Relaxed structures: FePt on amorphous HfO2

The learned potential PET-MAD made the oxide and the electrode by melting and quenching. DFT then relaxed the atoms toward forces of 0.1 eV/Å.

A periodic stack of oxide and electrode (Fe45Hf42O84Pt45), relaxed in r2SCAN:
216
Lattice="10.5 0 0 0 10.5 0 0 0 26.1288" pbc="T T T"
Hf 5.845 3.987 0.05
Hf 2.064 4.862 0.078
Hf 1.024 1.35 0.234
O 7.731 5.227 0.643
Hf 7.662 1.164 0.747
O 9.581 2.057 0.706
Hf 10.303 8.509 0.659
O 5.668 2.044 0.96
O 1.191 9.989 1.117
O 10.376 4.612 1.353
O 8.946 9.889 1.355
O 1.333 7.542 1.639
O 6.74 7.354 1.782
O 3.921 9.39 1.814
O 6.576 10.204 1.888
O 5.567 4.596 2.019
O 2.275 5.248 1.978
O 1.229 2.198 2.099
O 9.435 7.36 2.185
O 7.715 2.78 2.263
Hf 9.771 3.05 2.627
Hf 7.282 5.519 2.659
Hf 7.967 8.722 2.805
Hf 2.178 9.002 2.798
Hf 0.629 5.953 2.904
O 3.982 1.327 2.955
Hf 5.559 2.776 2.958
Hf 5.174 10.212 3.329
O 9.091 4.881 3.468
O 1.445 0.142 3.757
Hf 2.298 2.228 3.772
O 0.97 3.898 3.949
O 6.303 1.333 4.214
O 9.285 1.8 4.164
O 7.622 6.834 4.203
O 1.394 7.62 4.201
O 4.02 3.398 4.259
O 3.763 9.077 4.341
O 6.531 9.12 4.377
O 9.118 9.394 4.398
O 6.716 4.106 4.514
Hf 10.438 0.357 5.045
O 4.832 6.16 5.139
O 0.121 5.787 5.36
Hf 7.582 2.321 5.466
Hf 8.546 5.618 5.481
O 1.239 1.958 5.552
Hf 4.444 7.908 5.813
Hf 4.751 4.343 5.897
O 9.106 3.658 5.985
Hf 0.756 3.89 6.071
Hf 7.767 9.098 6.064
Hf 0.816 7.604 6.206
O 2.73 4.315 6.325
O 8.376 0.554 6.353
O 9.034 7.489 6.353
O 0.618 9.562 6.384
O 5.918 2.706 6.625
O 5.925 8.714 6.823
O 2.75 7.728 6.874
Pt 6.738 5.413 8.123
Fe 8.692 6.787 8.111
Fe 8.405 0.941 8.251
Pt 8.613 3.516 8.346
Pt 1.688 10.318 8.335
Pt 4.11 5.994 8.42
Fe 6.245 2.702 8.46
Pt 2.471 3.942 8.479
Pt 0.098 5.32 8.553
Pt 3.841 1.488 8.803
Pt 0.433 2.299 8.833
Fe 2.902 8.176 8.825
Pt 0.302 7.946 9.001
Pt 8.148 8.947 9.017
Pt 5.596 8.106 9.108
Pt 6.173 0.346 9.327
Fe 4.781 3.764 9.524
Fe 2.129 6.367 9.923
Pt 10.061 10.472 9.892
Fe 6.939 4.167 10.34
Pt 8.051 1.96 10.449
Fe 5.497 5.938 10.36
Fe 1.885 0.832 10.524
Pt 7.989 6.588 10.523
Pt 3.909 9.859 10.472
Fe 1.226 4.178 10.573
Fe 2.937 2.745 10.692
Fe 1.693 8.519 11.025
Fe 3.747 7.51 11.137
Fe 7.138 9.482 11.232
Fe 10.486 1.945 11.325
Pt 9.283 4.18 11.34
Pt 0.203 6.426 11.379
Fe 9.361 8.613 11.463
Pt 3.392 5.091 11.657
Fe 6.02 7.738 11.761
Pt 5.207 3.156 11.9
Fe 8.814 0.276 12.104
Fe 6.444 0.988 12.117
Fe 0.625 10.322 12.203
Pt 3.699 1.1 12.488
Pt 6.379 5.434 12.636
Pt 1.629 3.208 12.842
Fe 2.139 6.822 12.913
Pt 7.559 3.091 13.242
Pt 8.758 6.487 13.221
Pt 2.97 9.092 13.187
Fe 4.468 6.968 13.275
Fe 8.271 8.958 13.449
Pt 5.657 9.581 13.514
Pt 0.221 8.235 13.587
Pt 9.817 1.823 13.711
Fe 9.917 4.301 13.743
Fe 5.53 1.674 14.102
Fe 7.676 0.644 14.178
Pt 1.587 0.777 14.238
Fe 6.616 7.41 14.222
Fe 5.373 3.977 14.45
Pt 3.042 5.08 14.39
Fe 0.648 5.831 14.569
Fe 9.706 10.017 14.901
Pt 3.375 2.531 15.11
Fe 3.215 7.482 15.194
Fe 3.773 10.419 15.226
Fe 0.897 3.359 15.289
Pt 7.67 5.175 15.305
Fe 5.195 5.939 15.379
Fe 1.625 9.152 15.423
Fe 8.924 3.035 15.624
Fe 7.512 9.178 15.626
Fe 5.126 8.421 15.695
Fe 5.999 0.265 15.777
Pt 9.381 7.434 15.966
Pt 6.573 2.72 16.295
Fe 2.095 4.759 16.632
Fe 2.069 0.915 16.663
Pt 10.123 4.911 16.713
Fe 6.877 7.226 16.67
Pt 8.368 0.725 16.766
Pt 1.384 7.125 16.925
Pt 4.341 4.039 17.16
Pt 0.01 2.164 17.281
Pt 0.193 9.765 17.341
Pt 4.468 1.228 17.384
Fe 6.412 5.146 17.395
Pt 3.07 9.277 17.445
Pt 4.226 6.766 17.471
Fe 8.324 8.829 17.699
Fe 2.404 2.665 17.778
Pt 5.822 9.341 17.886
O 6.865 5.174 19.121
O 2.374 2.122 19.551
O 8.465 8.407 19.641
O 10.493 6.324 19.67
Hf 6.739 7.15 19.725
Hf 1.65 0.194 19.87
O 7.177 1.458 19.92
O 4.754 7.1 19.922
O 9.191 3.709 20.049
Hf 7.272 3.457 20.144
O 10.155 10.223 20.105
O 1.868 8.615 20.164
O 6.135 9.5 20.182
O 5.059 2.971 20.354
Hf 10.43 8.112 20.385
O 3.641 10.351 20.352
Hf 0.266 4.666 20.679
Hf 5.286 0.955 20.791
O 2.401 5.035 20.85
Hf 8.136 10.308 20.799
Hf 3.848 8.454 20.986
Hf 3.156 3.17 21.111
O 7.263 6.341 21.434
O 1.011 2.884 21.511
O 1.418 0.201 21.998
O 8.971 1.228 22.137
O 7.248 3.68 22.113
O 3.933 1.657 22.277
O 6.531 0.743 22.357
O 0.026 8.169 22.393
O 8.041 9.161 22.389
O 0.329 5.561 22.49
O 2.685 7.74 22.601
O 4.546 5.967 22.713
O 4.887 8.96 22.671
Hf 2.411 5.647 22.843
Hf 0.185 1.712 22.858
Hf 6.516 5.46 23.03
O 2.876 3.739 23.177
Hf 1.475 9.28 23.521
Hf 7.559 2.194 23.604
Hf 6.614 9.593 23.691
O 6.564 7.441 23.802
O 9.459 2.953 23.923
Hf 9.779 6.877 23.91
O 5.726 3.368 24.055
O 8.24 5.49 24.243
Hf 4.382 7.481 24.182
Hf 3.988 2.338 24.253
O 0.632 0.475 24.471
O 5.167 0.656 24.589
O 2.815 6.196 24.801
O 3.108 9.096 24.814
O 7.72 0.472 24.887
O 0.562 8.194 24.888
O 0.203 5.653 25.175
O 5.515 5.823 25.267
O 8.723 7.907 25.434
O 1.042 3.233 25.522
O 7.579 2.962 25.582
O 5.592 8.682 25.563
O 2.963 1.251 25.748
Hf 9.431 4.092 25.662
O 3.795 3.776 25.862
Hf 7.019 7.03 25.911
Hf 4.204 10.177 26.061

A periodic stack of oxide and electrode (Fe45Hf42O84Pt45), relaxed in r2SCAN:
216
Lattice="10.5 0 0 0 10.5 0 0 0 25.9999" pbc="T T T"
O 9.655 10.408 0.127
O 3.858 3.658 0.284
O 1.674 5.91 0.303
Hf 3.034 1.766 0.581
O 8.37 3.567 0.618
Hf 6.429 2.975 0.704
Hf 5.623 10.333 0.687
Hf 5.85 6.944 0.825
O 1.37 8.434 0.858
O 4.351 8.688 0.909
O 7.155 8.895 0.927
O 3.981 6.212 1.175
O 9.899 5.524 1.252
O 4.891 1.637 1.611
Hf 0.123 3.605 1.669
O 7.51 6.242 1.81
Hf 0.204 9.993 1.878
O 2.409 0.291 1.95
O 2.098 2.893 1.996
Hf 0.737 6.831 2.041
O 10.279 1.631 2.08
O 5.61 4.186 2.246
Hf 3.571 4.529 2.314
O 9.735 8.151 2.33
O 7.299 2.392 2.716
O 5.882 10.16 2.711
Hf 7.729 8.604 2.841
O 1.433 5.015 2.928
O 5.697 7.586 2.933
O 8.769 10.324 2.935
Hf 4.128 8.988 3.125
O 2.372 7.717 3.176
Hf 7.363 4.596 3.264
O 9.286 3.86 3.457
Hf 2.171 1.373 3.747
Hf 9.011 1.621 3.805
Hf 5.6 1.749 3.818
O 3.715 2.967 3.859
O 0.831 10.208 3.872
O 4.116 5.628 4.088
O 3.997 0.289 4.206
O 0.599 2.474 4.424
O 7.707 6.192 4.544
O 6.198 3.798 4.702
O 0.265 6.467 4.685
O 6.949 8.853 4.676
O 7.191 1.074 4.886
Hf 0.489 4.403 4.911
Hf 2.452 6.852 4.985
O 4.145 8.196 5.022
Hf 5.865 7.117 5.126
Hf 4.345 4.112 5.606
O 9.479 0.715 5.677
O 2.289 4.836 5.716
O 9.413 8.667 5.652
O 2.102 0.786 5.781
Hf 0.61 9.863 5.914
O 4.732 2.124 5.971
Hf 9.07 6.728 6.054
Hf 7.725 10.004 6.122
O 1.746 8.235 6.198
O 9.645 4.707 6.343
O 5.086 5.806 6.457
Hf 3.936 0.464 6.554
O 7.208 7.56 6.719
O 5.788 10.176 6.805
Pt 9.97 1.6 7.635
Pt 7.41 2.652 7.811
Fe 9.636 4.051 8.184
Pt 5.836 5.021 8.254
Fe 7.227 7.353 8.545
Fe 5.987 0.402 8.556
Pt 9.449 9.071 8.586
Pt 1.414 0.029 8.708
Pt 1.379 7.838 8.667
Fe 8.163 0.508 8.806
Pt 9.461 6.459 8.85
Pt 1.195 5.13 8.976
Pt 3.889 9.129 8.978
Pt 3.691 1.4 9.089
Pt 3.515 4.011 9.064
Fe 1.084 2.568 9.346
Fe 7.793 4.364 9.51
Fe 6.407 9.126 9.57
Fe 5.424 7.12 9.734
Fe 5.873 2.663 9.752
Fe 9.226 2.381 9.876
Pt 3.116 6.594 10.359
Fe 0.02 7.976 10.73
Pt 10.124 0.087 10.756
Fe 2.074 9.076 10.828
Pt 7.239 0.857 10.926
Pt 5.53 4.885 10.892
Fe 1.928 3.977 11.037
Pt 9.755 4.555 11.015
Pt 7.773 6.496 10.973
Fe 2.138 0.968 11.065
Fe 3.935 2.932 11.215
Fe 4.499 8.594 11.295
Fe 7.562 3.277 11.511
Pt 4.676 0.625 11.573
Fe 0.42 2.402 11.559
Pt 7.037 8.831 11.905
Pt 1.009 6.198 12.186
Fe 8.998 1.715 12.543
Pt 3.553 4.999 12.735
Fe 2.973 7.67 12.725
Fe 0.843 8.82 12.74
Fe 7.036 4.939 12.913
Pt 5.478 6.886 12.918
Fe 2.859 9.991 12.851
Fe 9.04 9.954 12.922
Fe 0.594 0.568 13.015
Pt 9.204 7.473 13.018
Pt 2.439 2.473 13.2
Pt 5.431 3.051 13.282
Fe 5.058 9.319 13.4
Pt 6.71 0.691 13.539
Pt 9.397 4.882 13.629
Fe 7.854 2.971 13.992
Fe 4.234 0.972 14.144
Pt -0.001 2.56 14.364
Pt 1.551 4.79 14.494
Fe 1.454 7.407 14.47
Fe 7.516 8.903 14.463
Fe 7.491 6.425 14.586
Fe 8.777 0.758 14.789
Fe 5.527 5.153 14.817
Fe 3.56 6.459 14.803
Fe 3.378 8.711 14.807
Pt 1.951 0.337 15.027
Pt 10.128 9.085 15.038
Fe 3.773 3.622 15.077
Fe 5.517 7.621 15.358
Fe 10.14 6.421 15.499
Pt 5.477 10.055 15.82
Pt 6.772 1.899 16.045
Pt 8.207 4.363 16.099
Fe 1.72 8.857 16.515
Fe 6.62 6.033 16.649
Pt 8.348 7.678 16.591
Pt 4.03 1.668 16.684
Pt 0.24 4.35 16.845
Pt 1.941 6.453 16.787
Pt 9.268 2.056 16.905
Fe 4.402 6.206 16.899
Pt 1.37 1.999 17.012
Pt 5.505 3.911 16.983
Fe 3.814 8.491 17.004
Pt 7.933 10.213 16.994
Pt 2.922 4.134 17.276
Pt 0.007 10.238 17.444
Fe 0.011 7.693 17.51
Pt 6.097 8.12 17.82
Fe 2.614 10.439 17.812
Fe 4.783 10.189 18.21
O 6.985 4.792 19.197
O 10.156 6.979 19.15
O 2.391 0.751 19.481
Hf 8.081 6.413 19.583
Hf 1.113 2.375 19.691
O 7.284 8.24 19.677
O 1.624 4.31 19.99
O 5.284 10.333 19.975
O 9.883 2.076 20.439
Hf 0.834 6.115 20.614
O 4.499 3.099 20.66
Hf 3.864 1.034 20.821
Hf 6.175 4.287 20.933
O 9.381 5.627 21.025
O 2.877 6.217 21.192
Hf 6.733 9.349 21.202
O 8.816 10.043 21.171
O 6.883 6.158 21.331
O 2.178 2.24 21.491
O 7.69 3.293 21.697
Hf 2.948 4.147 21.771
O 0.93 7.859 21.775
O 2.938 9.829 21.792
Hf 8.682 1.457 21.887
O 6.691 0.786 22.002
O 5.176 8.156 22.136
O 0.869 4.853 22.442
Hf 3.114 7.868 22.388
Hf 10.013 9.049 22.542
O 4.89 4.909 22.55
Hf 9.146 4.547 22.712
O 4.279 1.234 22.84
O 7.818 8.364 22.759
O 0.545 0.218 23.166
O 9.654 2.679 23.307
Hf 6.488 6.922 23.282
Hf 2.684 0.265 23.642
O 7.517 5.181 23.715
O 8.524 0.45 23.827
O 2.89 3.803 23.818
Hf 6.012 1.023 23.933
O 2.455 6.54 23.969
O 2.949 8.926 24.233
O 9.843 8.386 24.337
Hf 1.298 4.932 24.541
O 9.854 5.392 24.455
O 5.901 2.945 24.57
Hf 4.716 4.567 24.577
O 6.192 9.623 24.604
O 4.927 6.724 24.748
Hf 10.238 1.368 24.799
Hf 8.207 9.238 25.082
O 7.451 7.237 25.21
O 4.237 0.692 25.262
O 1.679 1.014 25.265
O 0.514 3.234 25.696
Hf 2.888 7.515 25.788
O 6.967 1.126 25.949
Hf 8.357 5.464 25.859
O 6.258 4.993 25.986

A periodic stack of oxide and electrode (Fe45Hf42O84Pt45), relaxed in r2SCAN:
216
Lattice="10.5 0 0 0 10.5 0 0 0 25.8913" pbc="T T T"
O 3.107 1.497 -0.002
O 5.768 3.882 0.102
O 4.816 9.44 0.131
Hf 1.511 0.215 0.364
O 9.855 0.297 0.374
O 8.047 5.583 0.433
Hf 4.686 5.669 0.519
O 7.462 9.133 0.466
Hf 8.118 3.634 0.587
O 9.594 7.719 0.619
O 3.233 7.186 0.769
Hf 1.058 7.214 1.094
O 5.776 1.432 1.188
O 10.015 3.006 1.212
Hf 4.022 2.819 1.259
O 5.745 7.127 1.518
Hf 7.765 7.394 1.545
O 2.041 3.296 1.889
O 2.737 9.644 1.885
Hf 4.5 8.725 2.083
O 1.104 0.738 2.295
Hf 9.707 1.301 2.296
O 4.55 4.682 2.279
O 7.802 2.929 2.463
O 0.919 5.828 2.627
O 0.447 8.335 2.765
O 8.078 0.398 3.049
Hf 6.314 1.539 3.146
O 4.392 2.355 3.21
O 5.317 10.155 3.206
O 8.074 5.842 3.316
O 7.522 8.303 3.276
Hf 1.26 3.974 3.647
Hf 1.722 9.711 3.673
O 10.04 2.687 3.827
O 3.661 8.292 3.918
Hf 4.627 4.232 4.234
Hf 10.474 6.928 4.231
Hf 8.466 4.036 4.33
O 10.349 0.063 4.366
O 6.461 3.318 4.519
O 2.767 5.016 4.585
Hf 8.2 9.716 4.75
O 10.291 4.993 4.769
O 5.177 6.117 4.868
Hf 7.111 6.882 4.896
O 2.881 0.202 5.061
O 6.51 0.728 5.116
O 1.475 7.786 5.127
O 1.62 2.611 5.197
O 9.019 7.853 5.221
Hf 4.814 9.846 5.252
Hf 3.228 6.866 5.52
O 6.551 8.719 5.593
Hf 10.243 1.613 5.74
O 8.449 2.597 5.827
O 7.755 5.277 5.92
O 4.434 3.062 5.952
O 8.977 0.065 6.449
O 4.066 8.401 6.429
Hf 6.296 2.282 6.454
Hf 2.918 1.792 6.552
O 4.7 0.706 6.894
O 1.053 1.229 7.286
Fe 7.632 5.073 7.768
Pt 2.275 6.024 8.122
Fe 8.526 0.265 8.163
Fe 3.866 8.185 8.23
Pt 8.607 2.887 8.432
Pt 10.194 5.075 8.411
Fe 0.598 2.646 8.503
Pt 1.922 9.928 8.49
Pt 5.735 6.433 8.59
Pt 6.539 9.064 8.58
Pt 5.594 3.785 8.701
Pt 0.202 7.749 8.741
Fe 4.412 10.474 8.742
Pt 2.854 3.542 8.883
Pt 6.566 1.268 9.121
Pt 8.247 6.902 9.35
Fe 8.959 9.336 9.599
Fe 9.799 1.018 9.815
Fe 2.402 7.91 9.847
Fe 3.832 5.731 10.138
Fe 4.819 8.201 10.151
Pt 1.616 1.592 10.482
Pt 4.378 1.954 10.537
Pt 7.439 4.51 10.48
Fe 0.592 9.701 10.607
Pt 10.216 3.596 10.709
Fe 8.21 2.061 10.779
Pt 1.142 5.932 10.824
Fe 5.721 10.162 10.815
Fe 7.151 8.498 11.011
Pt 3.144 9.98 10.99
Fe 5.836 6.446 11.198
Fe 9.784 7.802 11.203
Fe 5.062 4.289 11.285
Fe 9.207 5.696 11.642
Pt 2.605 3.898 11.753
Pt 3.574 7.481 12.045
Pt 8.985 10.27 11.954
Fe 1.194 8.049 12.284
Pt 6.599 1.326 12.403
Pt 0.072 1.974 12.828
Fe 8.222 7.997 12.847
Pt 8.229 3.391 12.94
Fe 0.884 9.984 12.957
Fe 5.906 7.849 13.112
Pt 4.686 10.064 13.133
Pt 2.625 1.21 13.18
Fe 0.059 4.536 13.151
Pt 4.64 2.895 13.332
Pt 7.306 5.821 13.308
Fe 1.973 5.901 13.267
Pt 4.597 5.548 13.442
Fe 10.083 6.744 13.491
Fe 7.098 9.725 13.752
Fe 2.088 3.618 14.215
Fe 3.853 7.89 14.396
Pt 8.601 1.264 14.577
Pt 9.523 9.176 14.598
Pt 1.437 7.98 14.752
Fe 8.92 4.778 14.961
Fe 7.249 7.741 15.049
Pt 5.946 1.261 15.142
Pt 6.463 3.984 15.054
Fe 3.04 9.962 15.107
Pt 0.837 0.75 15.171
Fe 0.027 3.216 15.205
Fe 0.687 5.451 15.159
Fe 5.404 9.219 15.359
Fe 4.037 4.199 15.479
Fe 2.944 6.151 15.561
Fe 5.33 6.624 15.68
Pt 3.238 1.901 15.926
Fe 7.551 9.914 15.967
Pt 9.36 6.898 16.197
Fe 9.507 0.273 16.783
Pt 8.201 2.958 16.755
Fe 0.599 9.142 16.761
Pt 1.963 4.177 16.875
Pt 3.547 8.168 16.939
Fe 9.979 4.615 17.006
Fe 1.274 6.919 17.11
Pt 4.71 0.093 17.27
Pt 5.332 3.062 17.298
Fe 2.063 10.464 17.284
Fe 4.215 5.434 17.376
Pt 6.876 5.523 17.376
Pt 0.243 2.212 17.505
Pt 6.364 8.183 17.465
Fe 8.853 8.838 17.593
Pt 7.29 0.581 18.033
O 1.273 7.048 18.993
O 2.095 0.117 19.122
O 3.824 5.408 19.257
Hf 1.795 5.145 19.406
O 9.206 8.215 19.354
O 4.313 2.22 19.451
Hf 0.921 9.011 19.735
O 7.857 1.355 19.998
O 1.473 3.16 20.002
Hf 5.64 5.672 20.003
O 10.23 4.998 20.227
Hf 2.658 1.594 20.321
O 6.492 3.81 20.325
Hf 8.249 9.821 20.411
Hf 5.956 1.758 20.565
O 5.41 7.634 20.736
O 10.168 10.252 20.672
Hf 9.339 6.756 20.823
O 6.174 10.217 20.87
O 7.474 5.919 21.144
O 2.471 9.186 21.21
O 0.428 7.764 21.397
O 2.235 5.17 21.46
Hf 4.533 9.269 21.486
O 4.118 0.955 21.729
Hf 7.961 3.962 21.795
O 8.024 8.264 21.762
Hf 0.692 3.798 21.934
O 4.972 5.573 22.033
O 1.822 2.021 22.21
O 6.783 2.383 22.375
O 9.504 2.612 22.413
O 9.594 5.304 22.562
Hf 6.457 7.009 22.749
Hf 1.165 8.75 22.985
Hf 3.278 5.332 23.166
O 5.177 8.621 23.246
O 4.084 3.388 23.465
O 7.182 4.736 23.509
O 2.508 7.242 23.481
Hf 3.158 1.493 23.653
O 1.531 4.265 23.741
O 10.386 10.198 23.701
O 2.837 9.975 23.795
O 10.273 7.599 23.947
Hf 5.956 3.107 24.056
O 7.926 10.498 24.145
Hf 9.462 1.534 24.156
O 5.182 1.195 24.261
O 7.785 7.326 24.281
Hf 9.302 5.874 24.517
O 4.787 6.436 24.509
Hf 3.676 8.292 24.794
O 0.949 1.825 24.858
O 9.531 3.768 24.874
Hf 9.064 8.993 24.907
O 7.603 2.139 25.191
Hf 6.386 0.223 25.544
O 1.565 8.8 25.599
Hf 1.115 3.747 25.793
O 3.155 4.417 25.843
O 0.514 5.688 25.796

A periodic stack of oxide and electrode (Fe45Hf42O84Pt45), relaxed in r2SCAN:
216
Lattice="10.5 0 0 0 10.5 0 0 0 25.8418" pbc="T T T"
Hf 5.342 6.866 0.144
Hf 8.508 9.136 0.06
O 4.339 0.202 0.272
O 1.589 0.233 0.599
O 6.7 8.561 0.567
O 1.195 5.168 0.739
O 4.426 3.337 0.891
O 9.679 7.651 0.885
O 6.602 1.024 1.042
O 1.833 7.921 0.997
O 6.737 5.662 1.183
O 3.686 5.813 1.246
O 4.257 8.329 1.282
O 9.213 4.808 1.386
O 10.182 2.132 1.629
O 9.186 9.964 1.797
O 2.149 2.914 1.857
Hf 5.367 10.008 2.018
Hf 8.226 1.383 2.291
Hf 0.415 4.037 2.257
Hf 2.003 0.949 2.508
O 7.322 3.164 2.523
Hf 3.752 4.135 2.641
O 3.864 0.658 2.731
Hf 3.134 7.383 2.828
Hf 10.165 8.345 2.795
Hf 7.823 5.025 2.893
O 6.911 0.019 3.305
O 1.067 6.853 3.272
O 8.733 6.957 3.339
O 1.251 9.666 3.341
O 4.372 5.867 3.606
O 4.615 8.768 3.638
O 1.916 4.462 3.737
O 9.55 4.143 3.909
O 8.9 1.44 4.194
O 1.549 1.552 4.45
O 4.345 3.354 4.373
O 6.973 5.562 4.69
O 9.47 9.205 4.659
O 2.798 7.507 4.941
Hf 1.478 6.032 5.192
Hf 7.67 10.435 5.155
Hf 8.283 7.092 5.296
O 6.901 8.549 5.433
Hf 0.938 10.181 5.355
Hf 2.611 3.019 5.504
Hf 5.034 5.24 5.52
Hf 9.409 2.89 5.581
Hf 4.459 8.909 5.613
O 10.246 6.858 5.824
O 5.622 0.203 5.934
O 2.772 9.934 5.895
O 0.721 3.857 6.008
O 3.085 4.969 6.046
O 10.336 1.145 6.354
O 7.75 1.628 6.438
O 5.023 7.058 6.405
O 5.901 3.798 6.746
O 3.801 2.166 6.852
Hf 5.777 1.748 7.247
Pt 8.27 4.888 7.268
Pt 7.704 8.658 7.557
Fe 8.939 0.588 7.66
Fe 9.78 7.071 7.682
Fe 0.925 3.728 7.871
Fe 0.619 1.417 8.031
Fe 5.87 6.856 8.056
Pt 1.7 6.594 8.233
Pt 0.435 9.261 8.269
Fe 2.861 2.557 8.404
Fe 5.963 4.738 8.371
Pt 9.254 2.904 8.775
Fe 10.142 5.263 8.945
Fe 7.979 6.506 9.089
Pt 4.601 9.151 9.094
Pt 2.387 0.245 9.179
Pt 7.138 0.163 9.402
Fe 2.415 4.597 9.37
Pt 4.055 6.555 9.613
Fe 8.901 8.589 9.608
Fe 4.449 3.89 9.664
Pt 4.758 1.348 9.766
Fe 2.317 8.393 9.843
Pt 6.903 2.895 9.962
Fe 0.153 7.28 9.987
Fe 6.661 8.038 9.994
Pt 9.742 0.586 10.098
Pt 1.09 2.723 10.219
Fe 8.696 4.775 10.58
Pt 6.266 5.439 10.791
Pt 0.685 5.218 11.313
Fe 8.359 6.9 11.294
Pt 0.649 9.311 11.463
Pt 5.757 9.714 11.605
Pt 3.327 2.525 11.69
Pt 3.2 10.312 11.658
Pt 9.174 2.671 11.758
Pt 3.314 5.13 11.767
Fe 7.32 1.131 11.934
Pt 8.449 9.378 11.908
Pt 3.304 7.715 11.969
Pt 0.899 1.309 12.52
Fe 10.295 7.297 12.475
Pt 6.7 3.579 12.651
Pt 6.075 7.302 12.717
Fe 5.354 1.393 12.86
Pt 9.027 5.161 13.009
Fe 4.957 5.113 13.515
Fe 1.681 6.376 13.52
Fe 3.106 1.145 13.775
Pt 2.007 3.708 13.823
Fe 4.39 9.659 13.832
Fe 8.317 7.423 13.862
Pt 1.898 9.042 13.89
Pt 9.852 10.213 14.043
Fe 4.475 3.086 14.118
Pt 6.884 9.706 14.129
Pt 9.847 2.83 14.309
Fe 7.004 5.52 14.378
Pt 7.297 1.852 14.508
Pt 4.012 7.212 14.588
Fe 10.405 7.804 14.711
Fe 1.179 1.369 15.027
Fe 5.01 0.872 15.162
Pt 0.044 5.386 15.2
Fe 6.473 7.531 15.364
Fe 2.608 5.319 15.616
Fe 4.789 4.931 15.653
Fe 2.919 10.439 15.686
Fe 3.259 2.259 15.906
Pt 8.076 3.899 16.023
Fe 8.481 6.475 16.055
Fe 1.928 7.477 16.11
Fe 0.708 9.449 16.106
Pt 8.61 8.976 16.159
Fe 4.899 9.175 16.17
Pt 9.35 1.129 16.377
Pt 1.19 3.456 16.646
Pt 5.678 2.838 16.678
Pt 6.796 0.338 16.823
Fe 10.413 7.338 17.058
Pt 6.512 5.729 17.267
Fe 4.29 0.67 17.362
Pt 1.496 0.925 17.415
Fe 3.493 4.093 17.374
Pt 4.073 6.756 17.382
Fe 2.883 9.016 17.438
Fe 6.492 8.336 17.456
Fe 1.729 5.787 17.709
Pt 9.767 5.027 17.803
O 10.281 8.009 18.795
O 4.434 0.77 19.322
O 0.785 1.345 19.347
O 3.388 3.556 19.279
O 2.732 9.098 19.301
O 6.707 8.81 19.466
Hf 0.725 9.624 19.492
O 8.575 5.644 19.625
Hf 2.704 1.777 19.842
O 1.763 5.908 19.795
O 9.659 3.363 19.88
O 6.099 3.899 19.868
Hf 6.93 6.826 19.924
Hf 3.683 5.439 19.976
Hf 4.612 9.135 19.999
O 9.478 10.316 20.184
Hf 10.402 6.581 20.269
O 4.957 7.07 20.296
O 7.691 1.77 20.392
Hf 5.714 2.046 20.564
Hf 7.948 3.954 20.735
Hf 9.921 1.749 20.938
O 8.534 7.764 21.078
O 0.811 8.302 21.189
Hf 7.82 9.748 21.172
O 1.75 0.42 21.304
O 5.83 10.417 21.317
O 3.821 2.029 21.539
O 6.999 5.631 21.824
O 3.751 8.927 21.848
O 4.111 4.961 21.854
O 1.054 2.895 22.038
O 9.93 5.733 22.091
O 6.406 2.947 22.339
O 8.967 3.163 22.387
O 8.684 0.545 22.453
Hf 1.846 9.345 22.589
O 6.969 8.609 22.847
Hf 2.502 1.849 23.123
Hf 5.511 4.641 23.138
Hf 8.345 6.939 23.071
Hf 5.218 9.618 23.253
Hf 0.118 4.21 23.414
O 0.882 0.539 23.74
Hf 7.917 1.886 23.716
O 3.32 0.014 23.757
O 6.166 0.763 24.038
O 1.603 5.454 24.13
O 3.985 2.96 24.152
O 9.341 8.207 24.262
O 1.664 8.296 24.316
O 6.901 6.091 24.397
O 9.457 5.654 24.548
O 4.568 8.266 24.604
O 1.49 2.908 24.714
O 4.45 5.489 24.693
O 9.398 3.07 24.807
O 6.747 3.317 24.902
O 8.857 0.581 25.19
Hf 0.207 1.411 25.455
Hf 2.898 4.434 25.461
Hf 0.615 6.901 25.463
Hf 5.272 1.907 25.615
Hf 8.008 4.745 25.631
Hf 2.949 9.243 25.678
